Relaxed point defects in Ca3Pd4Bi8 (Pbam)

Each is one defect in a periodic cell, named by the atoms that it adds and removes. Nearby atoms may have rearranged, and its site needn't be the most stable one. Unless it was free, the lattice is the bulk crystal's, which may come from another functional.

One interstitial H atom (Bi32Ca12HPd16), relaxed in r2SCAN+rVV10 with the lattice free:
61
Lattice="0 0 8.3595 10.89 -0.05 0 -0.077 17.009 -20.8987" pbc="T T T"
Bi 2.137 15.506 -18.816
Pd 4.942 15.695 -18.816
Pd 0.734 14.002 -16.734
Bi 6.797 16.295 -16.705
Bi 1.147 12.123 -14.636
Bi 6.638 13.343 -14.636
Bi 9.725 14.545 -14.636
Bi 2.142 15.487 -14.636
Pd 4.926 15.649 -14.636
Bi 6.797 16.295 -12.568
Pd 6.205 11.469 -12.543
Ca 9.308 11.856 -12.546
Ca 3.879 13.59 -12.545
Pd 0.734 14.002 -12.539
Pd 10.32 9.794 -10.457
Bi 7.523 9.922 -10.457
Bi 4.259 10.954 -10.457
Bi 1.164 12.117 -10.457
Bi 6.641 13.366 -10.457
Bi 9.725 14.592 -10.457
Bi 9.405 7.814 -8.367
Ca 5.328 8.506 -8.358
Bi 1.317 9.135 -8.366
Pd 6.205 11.469 -8.371
Ca 9.308 11.856 -8.368
Ca 3.879 13.59 -8.368
Bi 6.514 6.054 -6.277
Bi 3.21 7.006 -6.277
Pd 0.399 7.165 -6.277
Pd 10.321 9.791 -6.277
Bi 7.523 9.926 -6.277
Bi 4.253 10.961 -6.277
Ca 1.434 5.141 -4.176
Pd 4.594 5.492 -4.187
Bi 9.405 7.814 -4.187
Ca 5.328 8.506 -4.196
Bi 1.317 9.135 -4.188
Ca 6.996 3.393 -4.133
Bi 1.122 2.505 -2.097
Bi 4.22 3.609 -2.097
Bi 9.609 4.818 -2.097
Bi 6.51 6.069 -2.097
Bi 3.229 7.024 -2.097
Pd 0.412 7.173 -2.097
Ca 6.996 3.393 -0.061
Bi 4.079 0.599 -0.014
Pd 10.056 2.923 -0.002
Ca 1.434 5.141 -0.019
Pd 4.594 5.492 -0.008
Pd 6.036 1.302 2.082
Bi 8.859 1.307 2.082
Bi 1.117 2.483 2.082
H 6.479 2.875 2.082
Bi 4.106 3.671 2.082
Bi 9.604 4.809 2.082
Ca 0.193 0.031 4.218
Bi 4.079 0.599 4.179
Pd 10.056 2.923 4.167
Pd 5.966 1.323 6.262
Bi 8.773 1.372 6.262
Ca 0.193 0.031 8.307

One interstitial C atom (Bi48CCa18Pd24), relaxed in r2SCAN+rVV10 with the lattice free:
91
Lattice="-10.7976 0.0154 0 -10.7976 0.0154 -12.5645 -21.5712 -17.0905 0" pbc="T T T"
Pd -37.263 -15.735 -10.482
Bi -34.472 -15.584 -10.472
Bi -28.13 -13.434 -10.474
Bi -33.53 -12.247 -10.462
Bi -25.794 -10.949 -10.473
Pd -31.867 -9.865 -10.486
Pd -22.053 -7.222 -10.504
Bi -17.335 -6.067 -10.455
Bi -15.007 -3.626 -10.483
Bi -22.751 -2.425 -10.47
Bi -19.471 -1.455 -10.478
Pd -16.675 -1.306 -10.487
Bi -31.191 -14.666 -10.448
Bi -29.02 -10.045 -10.443
Bi -24.876 -7.011 -10.44
Bi -20.401 -4.844 -10.446
Bi -28.362 -16.442 -8.395
Pd -33.119 -14.091 -8.366
Ca -25.424 -13.686 -8.375
Ca -30.815 -11.952 -8.376
Pd -27.7 -11.552 -8.377
Bi -22.961 -9.193 -8.357
Ca -26.957 -8.513 -8.354
Bi -20.159 -7.923 -8.381
Pd -15.429 -5.492 -8.371
Ca -23.102 -5.114 -8.373
Ca -17.712 -3.363 -8.381
Pd -20.813 -2.972 -8.372
Bi -14.79 -0.629 -8.387
Ca -10.81 -0.009 -8.382
Pd -26.474 -15.739 -6.288
Bi -34.479 -15.619 -6.288
Bi -31.206 -14.658 -6.288
Bi -28.142 -13.425 -6.288
Bi -22.741 -12.196 -6.288
Bi -25.789 -10.98 -6.288
Bi -18.269 -10.033 -6.288
Pd -21.057 -9.889 -6.288
Pd -22.041 -7.216 -6.288
Bi -24.851 -7.015 -6.288
Bi -17.336 -6.076 -6.288
Bi -20.391 -4.869 -6.288
Bi -14.997 -3.611 -6.288
Bi -11.936 -2.441 -6.288
Bi -8.669 -1.44 -6.288
Pd -16.678 -1.298 -6.288
Bi -28.362 -16.442 -4.182
Pd -22.321 -14.107 -4.211
Ca -25.424 -13.686 -4.201
Ca -20.017 -11.967 -4.201
Pd -27.7 -11.552 -4.2
Bi -22.961 -9.193 -4.22
Ca -16.159 -8.528 -4.223
Bi -20.159 -7.923 -4.196
Pd -15.429 -5.492 -4.206
Ca -12.305 -5.129 -4.204
Ca -17.712 -3.363 -4.196
Pd -10.015 -2.988 -4.205
Bi -14.79 -0.629 -4.19
Ca -10.81 -0.009 -4.195
Pd -26.465 -15.75 -2.095
Bi -23.675 -15.599 -2.105
Bi -20.394 -14.682 -2.129
Bi -28.13 -13.434 -2.103
Bi -22.733 -12.262 -2.115
Bi -25.794 -10.949 -2.104
Bi -18.222 -10.061 -2.134
Pd -21.07 -9.88 -2.091
Pd -11.256 -7.237 -2.073
Bi -14.078 -7.026 -2.137
Bi -17.335 -6.067 -2.121
Bi -9.604 -4.859 -2.131
Bi -15.007 -3.626 -2.093
Bi -11.953 -2.44 -2.107
Bi -8.673 -1.47 -2.099
Pd -5.878 -1.322 -2.09
Bi -28.362 -16.434 -0.006
Pd -22.301 -14.101 -0.006
Ca -25.419 -13.666 -0.006
Ca -19.92 -12.098 -0.006
Pd -16.89 -11.551 -0.006
C -20.953 -9.879 -0.006
Bi -12.355 -9.037 -0.006
Ca -16.221 -8.501 -0.006
Bi -20.146 -7.686 -0.006
Pd -15.415 -5.523 -0.006
Ca -12.319 -5.129 -0.006
Ca -6.927 -3.409 -0.006
Pd -10.03 -3.017 -0.006
Bi -3.986 -0.63 -0.006
Ca -10.81 -0.01 -0.006

One interstitial F atom (Bi48Ca18FPd24), relaxed in r2SCAN+rVV10 with the lattice free:
91
Lattice="-10.8115 0.0014 0 -10.8115 0.0014 -12.5442 -21.6201 -17.0803 0" pbc="T T T"
Pd -33.129 -14.124 -12.518
Ca -30.888 -11.921 -12.539
Pd -27.792 -11.55 -12.542
Ca -17.763 -3.383 -12.543
Pd -37.28 -15.764 -10.461
Bi -34.49 -15.608 -10.461
Bi -31.185 -15.059 -10.461
Bi -28.114 -13.503 -10.461
F -30.861 -12.439 -10.461
Bi -33.751 -12.202 -10.461
Bi -25.872 -11.026 -10.461
Bi -29.08 -9.872 -10.461
Pd -31.947 -9.713 -10.461
Bi -24.903 -7.057 -10.461
Pd -22.115 -7.095 -10.461
Bi -17.355 -6.127 -10.461
Bi -20.4 -4.869 -10.461
Bi -15.061 -3.642 -10.461
Bi -22.783 -2.486 -10.461
Bi -19.579 -1.364 -10.461
Pd -16.743 -1.325 -10.461
Bi -28.385 -16.414 -8.368
Pd -33.129 -14.124 -8.405
Ca -30.888 -11.921 -8.384
Pd -27.792 -11.55 -8.381
Bi -23.004 -9.182 -8.378
Bi -20.21 -7.881 -8.372
Pd -15.459 -5.536 -8.372
Ca -23.152 -5.116 -8.369
Ca -17.763 -3.383 -8.38
Pd -20.833 -2.991 -8.369
Bi -14.809 -0.656 -8.371
Ca -25.466 -13.704 -8.346
Ca -26.93 -8.565 -8.338
Ca -11.008 -0.114 -8.255
Bi -31.28 -14.667 -6.29
Bi -28.234 -13.426 -6.293
Bi -22.786 -12.209 -6.307
Bi -25.865 -11.019 -6.274
Bi -18.314 -9.99 -6.286
Pd -21.118 -9.871 -6.28
Pd -22.092 -7.193 -6.278
Bi -24.887 -7.049 -6.272
Bi -17.356 -6.112 -6.28
Bi -20.396 -4.887 -6.291
Bi -15.032 -3.66 -6.284
Bi -8.691 -1.446 -6.274
Pd -16.706 -1.341 -6.28
Pd -26.546 -15.741 -6.248
Bi -34.569 -15.585 -6.233
Bi -11.958 -2.52 -6.231
Bi -28.441 -16.434 -4.189
Pd -22.356 -14.056 -4.189
Ca -25.497 -13.647 -4.189
Ca -20.079 -11.935 -4.189
Pd -27.812 -11.545 -4.189
Bi -22.997 -9.202 -4.189
Ca -16.151 -8.564 -4.189
Bi -20.214 -7.878 -4.189
Pd -15.445 -5.539 -4.189
Ca -12.313 -5.158 -4.189
Ca -17.735 -3.403 -4.189
Pd -9.977 -3.024 -4.189
Bi -14.819 -0.625 -4.189
Ca -10.865 -0.034 -4.189
Pd -26.546 -15.741 -2.13
Bi -23.758 -15.587 -2.145
Bi -20.468 -14.668 -2.088
Bi -28.234 -13.426 -2.085
Bi -22.786 -12.209 -2.071
Bi -25.865 -11.019 -2.104
Bi -18.314 -9.99 -2.093
Pd -21.118 -9.871 -2.098
Pd -11.28 -7.194 -2.101
Bi -14.075 -7.05 -2.106
Bi -17.356 -6.112 -2.098
Bi -9.584 -4.889 -2.087
Bi -15.032 -3.66 -2.095
Bi -11.958 -2.52 -2.147
Bi -8.691 -1.446 -2.105
Pd -5.895 -1.343 -2.098
Ca -11.008 -0.114 -0.123
Bi -28.385 -16.414 -0.01
Ca -25.466 -13.704 -0.033
Bi -12.193 -9.183 0
Ca -16.118 -8.566 -0.041
Bi -20.21 -7.881 -0.006
Pd -15.459 -5.536 -0.007
Ca -12.34 -5.118 -0.009
Pd -10.021 -2.992 -0.009
Bi -3.998 -0.657 -0.007

One interstitial N atom (Bi48Ca18NPd24), relaxed in r2SCAN+rVV10 with the lattice free:
91
Lattice="-10.8182 0.0014 0 -10.8182 0.0014 -12.5616 -21.6338 -17.0408 0" pbc="T T T"
Pd -27.786 -11.517 -12.551
Bi -31.05 -7.893 -12.555
Ca -27.137 -8.475 -12.457
Pd -37.376 -15.659 -10.476
Bi -34.597 -15.562 -10.476
Bi -31.339 -14.608 -10.476
Bi -28.323 -13.421 -10.476
Bi -33.624 -12.174 -10.476
Bi -25.871 -10.959 -10.476
Bi -29.23 -10.048 -10.476
Pd -31.989 -9.878 -10.476
N -26.055 -8.778 -10.476
Pd -22.13 -7.193 -10.476
Bi -24.883 -6.921 -10.476
Bi -17.398 -5.959 -10.476
Bi -20.463 -4.859 -10.476
Bi -15.055 -3.569 -10.476
Bi -22.799 -2.432 -10.476
Bi -19.523 -1.432 -10.476
Pd -16.723 -1.287 -10.476
Ca -27.137 -8.475 -8.495
Bi -28.446 -16.373 -8.378
Pd -33.244 -14.041 -8.364
Ca -30.924 -11.92 -8.351
Pd -27.786 -11.517 -8.401
Bi -23.012 -9.173 -8.355
Bi -20.232 -7.894 -8.397
Pd -15.431 -5.511 -8.389
Ca -17.764 -3.362 -8.381
Pd -20.865 -2.985 -8.379
Bi -14.833 -0.621 -8.376
Ca -10.85 -0.004 -8.364
Ca -25.535 -13.663 -8.333
Ca -23.143 -5.1 -8.332
Pd -26.565 -15.691 -6.266
Bi -34.581 -15.569 -6.265
Bi -31.314 -14.598 -6.277
Bi -28.255 -13.378 -6.281
Bi -22.847 -12.142 -6.286
Bi -25.904 -10.92 -6.31
Bi -18.349 -9.966 -6.279
Pd -21.144 -9.844 -6.288
Pd -22.125 -7.166 -6.285
Bi -24.937 -7.073 -6.311
Bi -17.368 -6.057 -6.294
Bi -20.426 -4.87 -6.285
Bi -15.035 -3.636 -6.289
Bi -11.966 -2.437 -6.273
Bi -8.703 -1.451 -6.287
Pd -16.722 -1.323 -6.285
Ca -32.458 -17.037 -4.195
Bi -28.454 -16.382 -4.195
Pd -22.408 -14.025 -4.195
Ca -25.52 -13.611 -4.195
Ca -20.102 -11.905 -4.195
Pd -27.799 -11.495 -4.195
Bi -23.033 -9.143 -4.195
Ca -16.237 -8.496 -4.195
Bi -20.225 -7.891 -4.195
Pd -15.453 -5.518 -4.195
Ca -12.351 -5.136 -4.195
Ca -17.759 -3.383 -4.195
Pd -10.039 -2.996 -4.195
Bi -14.843 -0.641 -4.195
Pd -26.565 -15.691 -2.124
Bi -23.763 -15.571 -2.125
Bi -20.496 -14.599 -2.113
Bi -28.255 -13.378 -2.109
Bi -22.847 -12.142 -2.104
Bi -25.904 -10.92 -2.08
Bi -18.349 -9.966 -2.111
Pd -21.144 -9.844 -2.102
Pd -11.306 -7.168 -2.105
Bi -14.119 -7.074 -2.079
Bi -17.368 -6.057 -2.096
Bi -9.608 -4.872 -2.105
Bi -15.035 -3.636 -2.101
Bi -11.966 -2.437 -2.117
Bi -8.703 -1.451 -2.103
Pd -5.904 -1.324 -2.105
Ca -25.535 -13.663 -0.057
Ca -12.324 -5.101 -0.058
Bi -28.446 -16.373 -0.012
Pd -22.426 -14.042 -0.025
Ca -20.106 -11.921 -0.039
Bi -12.193 -9.174 -0.035
Pd -15.431 -5.511 -0.001
Ca -6.946 -3.363 -0.009
Pd -10.047 -2.986 -0.011
Bi -4.015 -0.622 -0.014
Ca -0.032 -0.006 -0.026

One interstitial Ag atom (AgBi48Ca18Pd24), relaxed in r2SCAN+rVV10 with the lattice free:
91
Lattice="-10.8203 -0.0422 0 -10.8203 -0.0422 -12.5995 -21.7095 -17.1732 0" pbc="T T T"
Bi -22.775 -2.548 -10.55
Pd -37.436 -15.878 -10.512
Bi -34.636 -15.776 -10.516
Bi -31.375 -14.765 -10.506
Bi -28.313 -13.545 -10.51
Bi -33.747 -12.357 -10.505
Bi -25.988 -11.068 -10.516
Bi -29.267 -10.158 -10.48
Pd -32.091 -10.057 -10.479
Pd -22.25 -7.35 -10.461
Bi -25.026 -7.197 -10.504
Bi -15.009 -3.71 -10.474
Bi -19.509 -1.57 -10.498
Bi -17.394 -6.145 -10.369
Pd -16.687 -1.367 -10.435
Bi -20.618 -5.024 -10.301
Ca -32.509 -17.197 -8.421
Bi -28.51 -16.538 -8.41
Pd -33.298 -14.224 -8.406
Ca -25.58 -13.791 -8.413
Ca -31.005 -12.099 -8.399
Pd -27.882 -11.68 -8.404
Bi -23.14 -9.316 -8.383
Ca -27.138 -8.663 -8.377
Bi -20.328 -8.029 -8.392
Pd -15.449 -5.571 -8.359
Ca -23.278 -5.213 -8.362
Ca -17.772 -3.442 -8.38
Pd -20.905 -3.026 -8.369
Bi -14.804 -0.678 -8.381
Pd -26.616 -15.846 -6.303
Bi -34.633 -15.75 -6.303
Bi -31.374 -14.771 -6.303
Bi -28.304 -13.55 -6.303
Bi -22.913 -12.307 -6.303
Bi -25.982 -11.11 -6.303
Bi -18.436 -10.114 -6.303
Pd -21.237 -9.987 -6.303
Pd -22.194 -7.297 -6.303
Bi -24.991 -7.211 -6.303
Bi -17.423 -6.142 -6.303
Bi -20.513 -4.971 -6.303
Bi -15.053 -3.67 -6.303
Bi -12.003 -2.45 -6.303
Bi -8.709 -1.473 -6.303
Pd -16.728 -1.377 -6.303
Ca -32.509 -17.197 -4.184
Bi -28.51 -16.538 -4.196
Pd -22.477 -14.182 -4.2
Ca -25.58 -13.791 -4.193
Ca -20.184 -12.056 -4.207
Pd -27.882 -11.68 -4.202
Bi -23.14 -9.316 -4.223
Ca -16.318 -8.621 -4.229
Bi -20.328 -8.03 -4.214
Pd -15.449 -5.571 -4.247
Ca -12.458 -5.171 -4.244
Ca -17.772 -3.442 -4.225
Pd -10.084 -2.983 -4.236
Bi -14.804 -0.678 -4.225
Bi -9.798 -4.982 -2.305
Bi -17.394 -6.146 -2.237
Pd -5.867 -1.325 -2.17
Pd -26.615 -15.836 -2.094
Bi -23.815 -15.734 -2.09
Bi -20.555 -14.723 -2.1
Bi -28.313 -13.545 -2.096
Bi -22.926 -12.315 -2.1
Bi -25.988 -11.068 -2.09
Bi -18.447 -10.116 -2.126
Pd -21.27 -10.015 -2.127
Pd -11.43 -7.308 -2.145
Bi -14.206 -7.155 -2.102
Bi -15.009 -3.71 -2.132
Bi -11.955 -2.506 -2.056
Bi -8.689 -1.528 -2.108
Bi -28.506 -16.544 -0.003
Pd -22.477 -14.193 -0.003
Ca -25.58 -13.776 -0.003
Ca -20.19 -12.049 -0.003
Pd -17.076 -11.609 -0.003
Bi -12.409 -9.287 -0.003
Ca -16.457 -8.533 -0.003
Bi -20.403 -8.222 -0.003
Pd -15.513 -5.564 -0.003
Ag -8.288 -5.612 -0.003
Ca -12.369 -5.257 -0.003
Pd -9.958 -3.166 -0.003
Ca -6.718 -3.146 -0.003
Bi -3.993 -0.636 -0.003
Ca -10.753 -0.064 -0.003

One interstitial Mg atom (Bi48Ca18MgPd24), relaxed in r2SCAN+rVV10 with the lattice free:
91
Lattice="-10.7812 -0.0007 0 -10.7812 -0.0008 -12.5819 -21.5652 -17.2425 0.0001" pbc="T T T"
Ca -26.903 -8.642 -12.552
Bi -14.817 -0.636 -12.58
Bi -30.924 -7.835 -12.461
Pd -37.308 -15.874 -10.493
Bi -34.509 -15.756 -10.493
Bi -31.222 -14.832 -10.493
Bi -28.287 -13.611 -10.493
Bi -33.489 -12.386 -10.493
Bi -25.897 -11.307 -10.493
Bi -29.095 -10.125 -10.493
Pd -31.926 -9.931 -10.493
Mg -23.804 -9.429 -10.493
Pd -22.054 -7.202 -10.493
Bi -24.869 -6.85 -10.493
Bi -17.374 -6.136 -10.493
Bi -20.375 -4.863 -10.493
Bi -15.05 -3.579 -10.493
Bi -22.765 -2.445 -10.493
Bi -19.494 -1.453 -10.493
Pd -16.717 -1.292 -10.493
Bi -20.143 -7.834 -8.524
Bi -28.399 -16.581 -8.38
Pd -33.108 -14.225 -8.386
Ca -25.472 -13.854 -8.388
Pd -27.781 -11.669 -8.387
Ca -26.903 -8.642 -8.433
Pd -15.471 -5.526 -8.397
Ca -23.079 -5.116 -8.375
Ca -17.731 -3.395 -8.393
Pd -20.823 -2.986 -8.39
Bi -14.817 -0.636 -8.405
Ca -10.877 -0.033 -8.401
Ca -30.848 -12.017 -8.331
Bi -22.698 -9.423 -7.898
Pd -26.502 -15.909 -6.282
Bi -34.481 -15.771 -6.308
Bi -31.179 -14.88 -6.344
Bi -28.127 -13.558 -6.295
Bi -25.777 -11.131 -6.322
Bi -18.244 -10.11 -6.255
Pd -21.937 -7.249 -6.285
Bi -24.817 -7.059 -6.338
Bi -17.311 -6.185 -6.294
Bi -20.337 -4.883 -6.303
Bi -15.016 -3.671 -6.288
Bi -11.956 -2.483 -6.285
Bi -8.695 -1.462 -6.297
Pd -16.684 -1.344 -6.292
Bi -22.731 -12.434 -6.217
Pd -20.997 -10.084 -5.804
Bi -28.388 -16.596 -4.202
Pd -22.273 -14.374 -4.202
Ca -25.425 -13.847 -4.202
Ca -19.86 -12.327 -4.202
Pd -27.639 -11.644 -4.202
Bi -23.081 -9.083 -4.202
Ca -16.024 -8.654 -4.202
Bi -20.07 -7.875 -4.202
Pd -15.414 -5.59 -4.202
Ca -12.281 -5.187 -4.202
Ca -17.715 -3.432 -4.202
Pd -10.019 -3.03 -4.202
Bi -14.802 -0.648 -4.202
Ca -10.865 -0.075 -4.202
Pd -20.997 -10.084 -2.599
Bi -22.731 -12.434 -2.186
Pd -26.502 -15.909 -2.121
Bi -23.7 -15.77 -2.096
Bi -20.398 -14.879 -2.059
Bi -28.127 -13.558 -2.108
Bi -25.777 -11.131 -2.082
Bi -18.244 -10.11 -2.149
Pd -11.156 -7.248 -2.118
Bi -14.036 -7.058 -2.065
Bi -17.311 -6.185 -2.109
Bi -9.555 -4.883 -2.1
Bi -15.016 -3.671 -2.115
Bi -11.956 -2.483 -2.118
Bi -8.695 -1.462 -2.107
Pd -5.903 -1.343 -2.111
Bi -22.698 -9.422 -0.506
Ca -20.067 -12.017 -0.073
Bi -28.399 -16.581 -0.024
Pd -22.327 -14.224 -0.017
Ca -25.472 -13.854 -0.015
Pd -17 -11.668 -0.016
Pd -15.471 -5.526 -0.007
Ca -12.298 -5.115 -0.028
Ca -6.949 -3.395 -0.01
Pd -10.042 -2.985 -0.014
Ca -0.096 -0.033 -0.003
